Relaxed crystal structures

Sr3Ag3In8 (Immm), relaxed in r2SCAN+rVV10:
{"group": "Immm", "cell": {"a": 4.773, "b": 10.83, "c": 13.716}, "sites": [["Sr", "2a", 0, 0, 0], ["Sr", "4i", 0, 0, 0.303], ["Ag", "2d", 0.5, 0, 0.5], ["Ag", "4h", 0, 0.1824, 0.5], ["In", "8l", 0, 0.2885, 0.1298], ["In", "8l", 0, 0.3641, 0.3433]]}

Sr3Ag3In8 (Immm), relaxed in r2SCAN:
{"group": "Immm", "cell": {"a": 4.799, "b": 10.916, "c": 13.818}, "sites": [["Sr", "2a", 0, 0, 0], ["Sr", "4i", 0, 0, 0.3038], ["Ag", "2d", 0.5, 0, 0.5], ["Ag", "4h", 0, 0.1846, 0.5], ["In", "8l", 0, 0.2883, 0.1296], ["In", "8l", 0, 0.3643, 0.3427]]}

Sc2Hg3In3 (Pmmm), relaxed in r2SCAN+rVV10:
{"group": "Pmmm", "cell": {"a": 4.429, "b": 4.412, "c": 8.795}, "sites": [["Sc", "2q", 0, 0, 0.2495], ["Hg", "1e", 0, 0.5, 0], ["Hg", "2t", 0.5, 0.5, 0.2504], ["In", "1b", 0.5, 0, 0], ["In", "1d", 0.5, 0, 0.5], ["In", "1g", 0, 0.5, 0.5]]}

Sr2CdIn3 (Cm), relaxed in r2SCAN+rVV10:
{"group": "Cm", "cell": {"a": 11.804, "b": 5.002, "c": 8.088, "beta": 133.33}, "sites": [["Sr", "2a", 0, 0, 0], ["Sr", "2a", 0.0858, 0, 0.5868], ["Cd", "2a", 0.377, 0, 0.5677], ["In", "2a", 0.3826, 0, 0.1908], ["In", "2a", 0.7012, 0, 0.0067], ["In", "2a", 0.7078, 0, 0.4019]]}

Sr2CdIn3 (P3m1), relaxed in r2SCAN+rVV10:
{"group": "P3m1", "cell": {"a": 4.999, "c": 8.103}, "sites": [["Sr", "1a", 0, 0, 0.25], ["Sr", "1a", 0, 0, 0.762], ["Cd", "1b", "1/3", "2/3", 0.0379], ["In", "1b", "1/3", "2/3", 0.4638], ["In", "1c", "2/3", "1/3", 0.5529], ["In", "1c", "2/3", "1/3", 0.9756]]}

LiSrIn4 (Immm), relaxed in r2SCAN+rVV10:
{"group": "Immm", "cell": {"a": 4.686, "b": 7.734, "c": 8.844}, "sites": [["Li", "2a", 0, 0, 0], ["Sr", "2d", 0.5, 0, 0.5], ["In", "8l", 0, 0.3041, 0.3374]]}

LiSrIn4 (Cmcm), relaxed in r2SCAN+rVV10:
{"group": "Cmcm", "cell": {"a": 4.564, "b": 17.399, "c": 7.556}, "sites": [["Sr", "4c", 0, 0.119, 0.25], ["Li", "4c", 0, 0.7679, 0.25], ["In", "8f", 0, 0.3181, 0.0561], ["In", "4c", 0, 0.9261, 0.25], ["In", "4b", 0, 0.5, 0]]}
